Relaxed structures: amorphous SiO2/HfO2 with an oxide layer of 75% Ac and 25% Ti

Each slab has the added oxide between SiO2 below and HfO2 above. Learned potentials melted, quenched and relaxed it. DFT then relaxed only its middle, for up to 12 steps.

A slab (Ac6Hf24O109Si24Ti2), relaxed in r2SCAN:
165
Lattice="10.5 0 0 0 10.5 0 0 0 30" pbc="T T F"
O 3.506 0.895 5.303
O 6.03 0.002 5.43
O 8.492 1.073 5.531
O 0.724 1.404 5.453
O 3.828 8.836 5.742
Si 4.524 10.298 5.966
Si 2.151 1.126 6.186
Si 9.848 1.529 6.31
O 1.508 7.546 6.303
Si 7.138 0.727 6.376
O 4.62 3.964 6.415
O 7.426 4.479 6.359
O 1.972 4.996 6.512
O 9.909 5.659 6.593
O 9.697 3.078 6.717
Si 2.565 8.672 6.786
O 6.497 2.115 6.946
O 1.912 10.171 6.907
Si 6.124 3.7 7.018
Si 0.924 6.165 6.977
O 2.488 2.455 7.082
Si 3.104 3.962 7.082
Si 8.919 4.444 7.065
O 4.598 0.019 7.604
O 9.974 0.565 7.623
O 7.571 10.186 7.559
O 3.237 8.404 8.26
Si 8.942 10.105 8.441
O 3.309 4.565 8.547
O 0.801 6.593 8.546
O 6.092 4.233 8.561
O 8.658 4.427 8.683
O 9.435 8.549 8.676
Si 4.135 9.627 8.889
Si 7.263 4.997 9.396
O 6.794 6.569 9.36
Si 10.477 7.581 9.538
O 5.392 8.815 9.491
O 8.796 0.203 9.924
O 3.386 0.006 9.982
Si 3.348 5.074 10.077
Si 5.594 7.339 10.149
O 4.222 6.45 10.181
O 1.017 8.429 10.452
O 1.805 5.18 10.647
O 9.893 6.447 10.582
O 4.156 3.985 10.984
O 7.402 4.727 10.975
O 7.74 2.255 11.115
O 9.948 3.886 11.294
Si 0.306 5.288 11.287
Si 8.366 0.774 11.375
Si 3.266 0.155 11.582
Si 8.329 3.636 11.736
O 6.005 7.767 11.664
O 3.213 1.718 11.879
O 7.19 10.225 11.918
Si 0.994 8.753 12.07
O 1.892 10.104 12.184
Si 3.759 3.156 12.305
O 4.532 9.933 12.309
Si 6.014 9.214 12.42
O 9.456 0.965 12.521
O 10.037 8.727 12.635
O 0.443 5.547 12.904
O 1.893 7.69 13.01
O 2.626 3.963 13.118
O 8.347 3.784 13.329
O 4.853 2.959 13.505
Ac 0.281 2.922 13.935
Si 1.169 6.57 13.966
O 6.24 8.921 13.975
Ac 8.68 9.74 14.298
O 6.895 1.357 14.808
O 5.112 5.568 14.82
Hf 3.659 4.288 14.893
O 2.347 5.915 14.883
Ti 5.256 1.678 15.032
O 0.047 7.126 15.002
Ac 4.092 8.113 15.094
O 9.844 1.17 15.222
O 2.559 2.424 15.379
Ac 7.316 4.405 15.486
O 10.124 4.612 15.703
O 2.132 9.535 15.738
O 4.449 0.408 16.062
O 5.118 3.196 16.144
Si 10.057 6.136 16.262
Hf 2.448 0.729 16.529
O 8.455 6.449 16.467
O 8.65 9.941 16.829
Ti 9.373 1.075 16.945
O 8.166 2.497 17.134
O 5.081 7.665 17.117
O 0.676 1.559 17.359
O 0.37 6.635 17.603
Ac 7.897 8.03 18.307
O 2.799 1.162 18.594
Ac 4.77 2.63 18.687
O 6.718 4.269 18.782
O 2.731 9.117 18.83
O 2.583 3.806 18.935
Hf 4.541 8.061 18.926
O 5.991 9.555 18.851
O 10.026 3.876 19.002
O 10.104 8.906 19.034
Hf 8.208 2.862 19.108
Hf 1.246 7.727 19.104
O 9.5 1.244 19.246
Hf 1.079 2.432 19.163
O 3.112 6.594 19.272
O 6.824 1.615 19.733
O 5.903 6.921 19.8
O 8.407 6.302 20.153
Hf 2.742 5.053 20.478
Hf 6.577 5.282 20.511
O 0.967 6.339 20.525
Hf 9.987 10.219 20.514
Hf 2.87 10.45 20.457
O 1.152 1.072 20.642
Hf 9.905 5.113 20.589
Hf 6.169 10.455 20.583
O 4.464 1.139 20.663
O 4.657 4.293 20.826
O 8.087 9.507 20.924
O 1.127 3.793 21.048
O 8.184 3.833 21.029
O 1.203 9.036 21.004
O 4.501 9.08 20.989
O 2.862 5.056 22.659
O 6.367 5.054 22.654
O 9.877 5.055 22.659
O 2.871 10.304 22.666
O 6.375 10.305 22.668
O 9.876 10.306 22.662
O 2.874 2.528 22.859
O 6.378 2.529 22.856
O 9.877 2.528 22.861
O 2.87 7.779 22.86
O 6.372 7.779 22.851
O 9.87 7.78 22.854
Hf 1.125 3.646 23.147
Hf 4.624 3.645 23.14
Hf 8.128 3.643 23.143
Hf 1.12 8.896 23.147
Hf 8.123 8.896 23.146
Hf 4.622 8.896 23.15
Hf 2.876 1.059 24.25
Hf 6.377 1.062 24.25
Hf 2.868 6.307 24.244
Hf 6.369 6.309 24.239
Hf 9.87 6.31 24.244
Hf 9.877 1.057 24.25
O 1.121 5.016 24.621
O 4.617 5.016 24.609
O 8.121 5.018 24.61
O 1.123 10.265 24.622
O 4.625 10.266 24.623
O 8.13 10.266 24.62
O 1.127 2.208 24.677
O 4.628 2.208 24.67
O 8.126 2.209 24.677
O 1.117 7.459 24.674
O 4.622 7.456 24.672
O 8.118 7.458 24.671

A slab (Ac6Hf24O109Si24Ti2), relaxed in r2SCAN:
165
Lattice="10.5 0 0 0 10.5 0 0 0 29" pbc="T T F"
O 3.889 1.062 5.142
O 4.682 3.587 5.058
O 5.248 6.187 5.135
O 7.399 4.626 5.17
O 4.439 8.883 5.232
O 2.062 2.992 5.494
O 0.279 1.008 5.574
Si 5.783 4.693 5.553
O 9.86 3.636 5.746
Si 3.622 2.554 5.781
O 8.658 9.953 5.83
O 9.553 6.292 5.904
Si 5.192 7.603 5.93
Si 4.602 10.347 5.939
O 6.201 0.14 6.106
Si 0.587 2.57 6.066
Si 8.778 4.847 6.07
O 6.732 8.081 6.207
O 0.325 8.695 6.341
Si 10.162 10.208 6.372
Si 7.301 9.563 6.609
Si 10.303 7.266 6.995
O 5.727 4.439 7.145
O 4.367 7.405 7.3
O 3.867 2.398 7.4
O 4.069 10.345 7.484
O 8.222 4.952 7.617
O 1.017 6.368 7.611
O 0.714 2.523 7.682
O 10.142 0.188 7.926
O 9.318 7.638 8.239
O 7.586 9.566 8.212
Si 6.739 4.906 8.303
Si 4.22 1.172 8.426
O 8.745 2.103 8.63
O 5.88 1.407 8.687
Si 10.347 1.604 8.693
Si 4.479 6.776 8.773
O 3.184 5.806 9.046
O 5.923 6.085 9.042
Si 1.572 6.138 9.117
Si 8.505 8.664 9.213
Si 7.246 2.065 9.302
O 6.851 3.712 9.436
O 4.3 8.06 9.746
O 3.53 1.23 9.845
O 0.749 4.954 9.896
O 1.336 7.45 10.054
O 9.425 9.553 10.122
O 0.431 1.589 10.22
O 7.444 7.88 10.188
O 7.473 1.587 10.811
Si 4.309 8.44 11.311
Si 3.914 0.962 11.427
Si 0.715 4.64 11.503
O 4.646 10.002 11.53
Si 1.142 1.827 11.722
O 1.707 3.368 11.745
Si 7.061 7.421 11.7
Si 1.424 7.554 11.678
O 2.395 0.844 12.007
O 7.51 5.926 12.05
O 5.435 7.481 11.964
O 2.908 8.1 12.036
Ac 8.876 10.458 12.12
O 4.812 2.013 12.217
Ac 6.9 3.57 12.182
O 1.528 5.929 12.205
O 9.852 4.478 12.313
O 0.204 8.178 12.458
O 7.808 8.363 12.773
O 0.068 1.574 12.875
O 7.765 1.859 13.563
Ac 9.303 6.546 13.769
Ac 3.432 5.317 14.015
O 5.382 3.717 14.419
Ac 5.757 1.05 14.72
O 5.467 9.178 14.808
O 7.953 4.668 14.868
O 2.916 7.398 14.922
Ac 9.488 2.655 15.016
O 2.12 3.578 15.087
O 5.504 6.183 15.227
O 0.65 9.003 15.448
O 8.005 7.964 15.491
Ti 6.127 7.859 15.677
Ti 6.392 4.4 15.755
Si 1.677 7.771 15.832
O 8.206 0.403 15.891
O 0.652 6.479 15.894
O 0.912 1.414 16.087
O 3.704 1.538 16.052
Si 2.269 2.323 16.053
Hf 9.346 9.229 16.232
O 6.818 2.696 16.506
O 2.248 7.877 17.428
O 5.54 7.973 17.466
O 5.553 5.037 17.589
O 5.811 0.276 17.749
O 9.434 2.383 17.738
O 2.273 2.648 17.713
O 9.587 5.021 17.747
O 9.57 7.884 17.684
Hf 7.716 1.214 17.871
O 2.409 5.367 17.892
O 2.34 0.055 18.02
Hf 0.471 6.387 18.031
O 9.466 10.37 17.962
Hf 4.11 6.524 18.079
Hf 4.028 1.179 18.154
Hf 0.604 1.265 18.254
O 7.413 2.737 19.192
O 4.277 2.81 19.261
Hf 9.294 3.887 19.295
Hf 5.904 9.144 19.285
Hf 2.359 3.969 19.36
Hf 5.98 4.124 19.375
Hf 2.277 9.064 19.39
O 4.045 7.962 19.482
O 7.507 8.046 19.5
Hf 9.273 8.935 19.456
O 0.657 2.732 19.618
O 0.65 7.873 19.586
O 7.603 0.052 19.701
O 0.643 5.221 19.811
O 4.159 5.33 19.798
O 4.16 10.49 19.819
O 7.653 5.159 19.864
O 0.618 10.453 19.865
O 2.374 4.099 21.477
O 5.873 4.099 21.477
O 9.368 4.101 21.48
O 2.384 9.349 21.474
O 5.885 9.349 21.478
O 9.379 9.351 21.474
O 2.377 1.378 21.667
O 5.878 1.377 21.674
O 9.377 1.381 21.671
O 2.378 6.628 21.672
O 5.88 6.628 21.674
O 9.379 6.628 21.672
Hf 0.627 0.266 21.953
Hf 4.127 0.264 21.957
Hf 7.628 0.264 21.96
Hf 0.627 5.515 21.96
Hf 4.128 5.515 21.958
Hf 7.627 5.513 21.962
Hf 2.374 2.85 23.061
Hf 5.874 2.852 23.063
Hf 9.374 2.851 23.064
Hf 2.381 8.102 23.059
Hf 5.882 8.101 23.064
Hf 9.381 8.102 23.061
O 0.62 4.146 23.434
O 4.123 4.149 23.435
O 7.617 4.146 23.438
O 0.63 9.397 23.427
O 4.132 9.4 23.435
O 7.633 9.398 23.437
O 0.626 1.703 23.484
O 4.122 1.706 23.483
O 7.626 1.704 23.488
O 0.631 6.955 23.488
O 4.13 6.958 23.483
O 7.632 6.954 23.489

A slab (Ac6Hf24O109Si24Ti2), relaxed in r2SCAN:
165
Lattice="10.5 0 0 0 10.5 0 0 0 30" pbc="T T F"
O 6.951 3.549 5.394
O 6.337 0.711 5.464
O 8.089 6.135 5.72
O 4.456 2.57 5.765
O 9.718 8.455 5.777
Si 6.037 2.273 5.906
O 7.079 8.586 5.946
O 1.895 8.942 5.928
O 0.237 0.528 6.071
Si 8.378 7.651 6.312
O 2.039 2.406 6.401
Si 7.242 4.876 6.367
Si 0.393 9.435 6.37
O 4.548 9.423 6.436
Si 6.135 9.835 6.386
O 3.613 6.975 6.456
O 5.799 5.492 6.76
Si 3.227 8.515 6.783
O 9.952 2.892 6.892
Si 0.662 1.818 6.977
Si 3.451 2.865 7.021
O 3.433 4.455 7.303
Si 4.321 5.8 7.326
O 6.229 2.314 7.503
O 8.01 4.345 7.711
O 8.595 7.397 7.899
O 6.647 10.227 7.883
O 0.296 9.447 7.983
Si 8.977 3.139 8.175
O 3.767 2.085 8.438
O 2.76 8.645 8.357
Si 6.831 1.205 8.504
O 0.946 1.65 8.588
O 8.358 1.677 8.606
O 4.397 6.359 8.823
Si 1.286 8.733 9.045
O 0.512 7.299 9.222
O 9.962 3.669 9.355
Si 9.312 7.473 9.371
O 6.028 1.322 9.894
Si 4.4 1.739 9.912
Si 0.658 2.645 9.874
O 8.6 6.206 10.152
O 3.633 0.374 10.338
O 1.963 3.497 10.304
Si 4.497 6.652 10.405
O 9.161 8.69 10.388
O 4.48 3.273 10.473
O 1.628 9.27 10.531
O 4.122 8.2 10.815
O 5.983 6.171 10.862
O 3.393 5.664 11.079
Si 3.157 9.518 11.107
Si 3.23 4.062 11.155
O 10.453 2.198 11.271
Si 7.505 5.763 11.283
O 7.863 4.137 11.479
O 0.178 5.278 11.908
Ti 9.75 3.883 11.951
O 4.884 1.494 12.305
Ac 7.156 1.716 12.366
Ac 10.024 7.652 12.522
O 3.32 3.639 12.714
O 7.844 6.44 12.701
O 2.914 9.755 12.671
Si 4.412 2.6 13.388
O 9.658 3.508 13.769
O 5.862 3.26 13.858
O 1.568 7.786 13.928
Si 2.424 9.147 14.116
O 6.992 0.348 14.29
O 8.834 8.854 14.47
O 3.765 2.018 14.729
O 1.561 4.404 14.708
O 9.865 5.943 14.799
Si 10.441 4.449 14.91
O 3.81 8.918 14.922
O 1.443 10.126 14.959
Ac 7.304 5.821 15.134
O 4.699 6.396 15.207
Si 7.576 9.594 15.184
O 6.341 8.456 15.339
Hf 2.99 5.355 15.729
Si 4.815 7.985 15.753
Ac 1.741 1.797 15.981
Ac 5.909 1.844 16.203
O 10.256 3.69 16.341
Ac 0.095 8.042 16.268
O 7.484 3.752 16.531
O 7.91 10.352 16.592
O 2.2 6.708 16.788
O 8.351 7.129 16.783
O 3.31 3.843 16.934
O 3.558 0.696 17.278
O 4.536 7.925 17.317
Hf 8.952 3.909 17.95
O 10.06 5.73 18.266
O 6.662 1.508 18.444
O 9.34 1.891 18.387
O 1.761 9.047 18.431
O 9.642 8.956 18.422
O 1.603 1.954 18.516
Hf 8.223 0.108 18.692
O 7.481 5.334 18.727
Hf 3.085 7.425 18.711
O 7.093 8.823 18.719
Hf 8.442 7.178 18.788
Ti 2.969 0.224 18.904
Hf 3.005 3.488 18.991
O 2.354 5.43 19.003
O 4.907 3.9 19.39
O 4.051 9.37 19.548
O 3.916 1.646 19.775
O 4.745 6.874 19.805
O 9.881 3.807 19.934
Hf 0.232 1.931 20.075
Hf 6.095 5.341 20.147
Hf 0.571 5.515 20.064
Hf 0.432 8.993 20.098
Hf 5.838 2.02 20.159
Hf 5.802 8.711 20.182
O 9.627 0.181 20.268
O 9.851 7.2 20.327
O 1.692 0.202 20.543
O 1.871 7.371 20.53
O 6.814 0.145 20.573
O 1.8 3.567 20.636
O 7.137 7.129 20.643
O 7.037 3.57 20.703
O 0.6 1.91 22.265
O 5.848 1.91 22.271
O 0.6 5.41 22.266
O 5.849 5.41 22.272
O 0.6 8.909 22.267
O 5.85 8.909 22.271
O 3.127 1.905 22.467
O 8.375 1.905 22.467
O 3.127 5.405 22.465
O 8.376 5.406 22.466
O 3.128 8.905 22.463
O 8.377 8.904 22.467
Hf 2.014 3.655 22.75
Hf 2.014 7.155 22.749
Hf 2.015 0.155 22.75
Hf 7.264 0.154 22.756
Hf 7.263 3.655 22.755
Hf 7.263 7.155 22.755
Hf 4.6 1.903 23.856
Hf 9.852 1.904 23.851
Hf 4.599 5.404 23.855
Hf 9.851 5.405 23.852
Hf 4.599 8.903 23.854
Hf 9.852 8.903 23.853
O 0.646 0.158 24.223
O 5.895 0.157 24.228
O 0.646 3.656 24.222
O 5.895 3.657 24.23
O 0.647 7.157 24.224
O 5.895 7.158 24.229
O 3.455 0.154 24.278
O 8.707 0.154 24.279
O 3.454 3.656 24.278
O 8.707 3.655 24.278
O 3.454 7.154 24.277
O 8.706 7.154 24.28

A slab (Ac6Hf24O109Si24Ti2), relaxed in r2SCAN:
165
Lattice="10.5 0 0 0 10.5 0 0 0 30" pbc="T T F"
O 7.549 8.555 5.383
O 10.416 8.448 5.52
O 9.002 6.321 5.564
O 5.518 10.246 5.727
O 6.22 2.295 5.915
Si 8.935 7.883 5.924
O 3.552 1.296 6.024
O 8.865 1.651 6.108
O 2.268 9.375 6.136
O 2.024 6.709 6.177
O 0.997 1.225 6.253
O 0.493 4.634 6.323
Si 5.123 1.172 6.405
O 8.237 4.099 6.374
Si 1.264 8.144 6.423
Si 6.49 9.203 6.462
Si 7.66 2.62 6.627
Si 9.44 5.14 6.593
Si 2.34 0.419 6.659
Si 1.809 5.321 7.043
Si 10.136 1.412 7.078
O 3.163 4.462 7.345
O 5.609 8.139 7.317
O 8.773 8.165 7.533
O 7.305 10.165 7.51
O 9.89 0.076 7.956
O 5.156 1.197 8.043
O 0.75 8.021 7.973
O 10.246 2.674 8.106
O 9.471 5.821 8.07
O 7.465 2.416 8.231
Si 8.641 9.618 8.235
O 2.434 0.303 8.268
O 1.423 5.681 8.596
O 5.323 3.706 8.743
Si 4.047 4.688 8.737
O 4.529 6.225 8.749
Si 0.167 6.698 8.769
Si 5.025 7.752 8.793
Si 6.013 2.256 8.94
O 3.753 8.69 9.21
Si 2.811 9.952 9.578
Si 10.302 2.642 9.759
O 8.843 9.486 9.801
O 6.218 7.914 9.889
O 1.33 2.958 10.169
O 3.349 4.516 10.169
O 1.341 9.656 10.177
O 9.191 3.62 10.263
O 10.311 7.196 10.274
O 10.116 1.15 10.505
O 5.956 1.772 10.5
Si 10.269 10.024 10.475
O 3.747 0.281 10.634
Si 2.281 3.811 11.141
Si 5.14 0.589 11.375
Si 6.56 8.239 11.456
O 6.186 9.872 11.62
Si 9.757 7.489 11.841
O 8.099 7.856 11.883
O 10.047 9.371 11.919
Ac 7.649 3.671 11.966
O 3.157 2.828 12.068
O 1.421 4.819 12.064
O 9.402 5.796 12.228
O 5.713 7.48 12.563
O 4.805 1.09 12.917
O 7.755 1.456 12.929
Si 0.032 4.819 12.939
O 9.897 3.344 13.028
O 0.418 7.524 13.043
Ac 10.2 0.949 13.477
Si 3.517 2.15 13.5
O 6.95 4.801 13.963
O 2.239 1.456 14.149
Hf 6.656 0.444 14.227
O 0.279 5.382 14.448
O 4.312 3.152 14.452
Si 0.676 6.971 14.555
Ac 6.872 7.257 14.568
O 8.222 9.762 14.635
O 2.227 7.029 14.984
O 5.44 9.38 15.176
Hf 5.95 3.958 15.362
O 6.668 1.917 15.472
O 5.078 5.856 15.624
O 10.177 7.787 15.552
O 10.31 0.687 15.844
Ti 3.382 6.313 16.233
Hf 9.514 9.502 16.372
O 2.397 9.694 16.615
Ti 4.256 9.705 16.62
O 4.371 0.96 16.702
O 7.279 4.262 16.799
O 2.747 4.799 16.935
Ac 1.976 1.581 17.008
O 7.786 9.603 17.347
O 3.594 7.72 17.359
Ac 6.748 1.43 17.932
O 8.051 6.805 18.097
O 0.068 9.548 18.168
O 0.373 3.294 18.286
O 5.356 9.702 18.342
O 5.563 3.474 18.471
O 1.3 6.646 18.472
Hf 1.962 8.617 18.49
Hf 6.932 5.052 18.564
O 5.651 6.686 18.592
Hf 1.839 4.627 18.771
Hf 6.959 8.371 18.759
O 2.907 2.855 19.015
O 2.743 10.484 19.086
O 8.746 1.348 19.408
O 8.447 4.387 19.642
Ac 9.781 6.68 19.806
Hf 9.883 2.992 19.996
O 8.397 8.86 20.018
Hf 4.469 3.301 20.097
O 3.313 5.107 20.086
O 3.269 8.221 20.053
Hf 4.333 10.038 20.123
Hf 9.905 10.219 20.078
Hf 4.506 6.676 20.207
O 5.348 1.375 20.36
O 0.623 4.683 20.528
O 0.678 8.634 20.511
O 0.534 1.37 20.632
O 5.845 4.958 20.595
O 5.796 8.434 20.592
O 4.628 3.164 22.241
O 9.88 3.167 22.231
O 4.629 6.661 22.24
O 9.881 6.66 22.231
O 4.633 10.161 22.239
O 9.884 10.159 22.231
O 1.908 3.155 22.433
O 7.155 3.16 22.436
O 1.908 6.655 22.435
O 7.157 6.658 22.436
O 1.91 10.156 22.43
O 7.158 10.158 22.432
Hf 0.798 1.405 22.715
Hf 6.045 1.408 22.724
Hf 0.794 4.906 22.718
Hf 6.043 4.91 22.726
Hf 0.798 8.405 22.715
Hf 6.046 8.409 22.724
Hf 3.379 3.155 23.825
Hf 8.633 3.159 23.818
Hf 3.38 6.655 23.825
Hf 8.634 6.657 23.82
Hf 3.38 10.155 23.822
Hf 8.634 10.157 23.816
O 2.233 1.403 24.246
O 4.676 1.409 24.196
O 7.488 1.408 24.246
O 9.928 1.411 24.185
O 2.233 4.903 24.248
O 4.673 4.91 24.199
O 7.486 4.908 24.249
O 9.926 4.911 24.192
O 2.233 8.407 24.246
O 4.676 8.408 24.196
O 7.487 8.41 24.247
O 9.928 8.407 24.187

A slab (Ac6Hf24O109Si24Ti2), relaxed in r2SCAN:
165
Lattice="10.5 0 0 0 10.5 0 0 0 30" pbc="T T F"
O 5.884 4.93 5.395
O 6.747 2.186 5.482
O 7.482 9.965 5.548
O 4.007 6.961 5.68
O 6.456 7.503 5.693
O 4.28 2.982 5.844
O 2.08 8.963 5.888
O 2.395 1.121 5.964
O 1.711 3.65 6.048
O 1.597 6.34 6.017
Si 5.82 3.424 6.051
Si 5.43 6.338 6.123
Si 7.099 0.85 6.348
Si 2.645 7.499 6.37
O 8.898 7.745 6.406
Si 7.484 8.54 6.36
Si 2.865 2.581 6.485
O 9.919 5.189 6.467
Si 1.023 4.974 6.659
Si 1.762 10.338 6.718
O 0.201 0.15 7.048
O 5.765 0.5 7.248
Si 9.241 6.435 7.296
O 8.332 1.097 7.368
O 6.34 3.605 7.592
O 5.428 6.012 7.738
O 7.07 8.876 7.908
O 7.943 5.783 7.988
O 2.886 7.628 7.974
O 3.097 2.569 8.084
Si 9.657 0.679 8.178
O 2.472 10.2 8.162
O 1.308 4.886 8.261
Si 6.574 5.019 8.375
O 10.321 6.966 8.418
Si 6.027 9.979 8.498
Si 3.154 8.936 8.896
O 10.076 2.051 8.973
O 4.735 9.194 9.026
Si 0.543 5.808 9.37
O 9.353 10.117 9.351
Si 3.182 2.572 9.712
O 6.769 0.038 9.796
O 10.017 4.575 9.909
O 6.466 5.014 9.985
Si 0.086 3.038 10.131
O 4.207 3.742 10.171
O 1.698 2.889 10.28
O 2.463 8.794 10.326
O 3.837 1.226 10.445
Si 8.165 9.958 10.469
O 0.953 6.483 10.729
Si 5.545 4.114 10.995
O 8.204 8.497 11.076
O 6.532 2.849 11.258
O 8.231 0.61 11.636
O 9.938 2.654 11.553
O 3.816 6.946 11.694
Si 3.073 8.364 11.736
Si 4.186 0.756 11.987
Ac 9.338 6.597 11.974
O 4.098 9.599 12.148
Si 7.119 1.653 12.177
O 5.16 4.864 12.374
O 5.765 0.825 12.572
O 1.978 8.363 12.9
O 3.287 1.557 13.006
Si 4.078 5.958 13.004
Si 9.544 2.91 13.081
O 7.971 2.356 13.397
O 9.495 4.443 13.547
O 2.736 5.242 13.599
O 7.68 7.134 13.784
O 10.16 8.303 13.919
O 10.433 1.938 14.04
O 4.633 6.938 14.145
Si 1.217 8.611 14.273
Ac 5.721 9.011 14.3
O 8.096 9.816 14.563
O 1.276 10.159 14.775
Hf 9.738 0.238 15.044
Ti 8.573 7.902 15.037
Ac 2.493 1.923 15.137
O 1.639 7.574 15.451
O 4.596 0.252 15.641
Hf 2.295 5.488 15.593
Ac 8.676 3.802 16.029
O 1.15 3.957 16.026
O 3.985 4.702 16.05
O 9.413 6.572 16.168
O 7.252 8.119 16.333
O 9.31 1.48 16.458
O 6.36 2.608 16.689
O 10.016 9.452 16.741
O 6.871 5.188 16.903
Ti 5.28 1.142 17.061
Hf 0.41 7.642 17.322
O 3.872 2.243 17.407
Hf 5.197 4.106 17.484
O 1.83 6.14 17.583
Hf 7.768 6.788 17.718
Hf 9.646 0.434 18.327
O 5.337 0.264 18.637
O 0.797 1.508 18.607
O 8.993 4.416 18.731
O 6.196 7.234 18.675
O 7.928 1.165 18.843
O 9.589 7.203 18.762
O 1.54 8.388 18.772
O 3.524 4.678 18.884
Ac 1.03 3.945 18.955
O 5.988 4.213 19.395
Hf 2.993 6.806 19.365
Ac 2.949 0.585 19.77
O 4.014 8.493 19.757
O 9.665 9.675 19.825
Hf 6.52 0.923 20.226
Hf 7.731 4.379 20.251
O 4.837 2.114 20.437
Hf 5.709 7.756 20.501
Hf 0.319 8.252 20.471
O 1.528 6.349 20.602
Hf 4.217 4.005 20.735
O 2.38 2.977 20.764
O 4.354 6.133 20.78
O 6.734 9.536 20.893
O 7.47 2.592 21.017
O 7.264 6.184 20.96
O 1.706 9.521 21.032
O 0.511 0.873 22.576
O 5.762 0.87 22.578
O 0.507 4.36 22.586
O 5.758 4.359 22.58
O 0.509 7.859 22.575
O 5.761 7.86 22.573
O 3.036 0.863 22.767
O 8.286 0.866 22.774
O 3.032 4.359 22.78
O 8.283 4.363 22.783
O 3.032 7.856 22.764
O 8.283 7.864 22.771
Hf 1.916 2.61 23.066
Hf 7.168 2.614 23.068
Hf 1.915 6.107 23.065
Hf 7.168 6.112 23.062
Hf 1.92 9.61 23.053
Hf 7.17 9.614 23.061
Hf 4.502 0.859 24.157
Hf 9.755 0.864 24.16
Hf 4.503 4.358 24.163
Hf 9.751 4.362 24.169
Hf 4.5 7.857 24.152
Hf 9.752 7.863 24.158
O 0.544 2.61 24.539
O 5.792 2.612 24.537
O 0.542 6.114 24.537
O 5.791 6.111 24.529
O 0.543 9.614 24.52
O 5.791 9.611 24.524
O 3.352 2.606 24.592
O 8.604 2.612 24.596
O 3.353 6.113 24.588
O 8.602 6.118 24.59
O 3.353 9.608 24.578
O 8.604 9.613 24.589
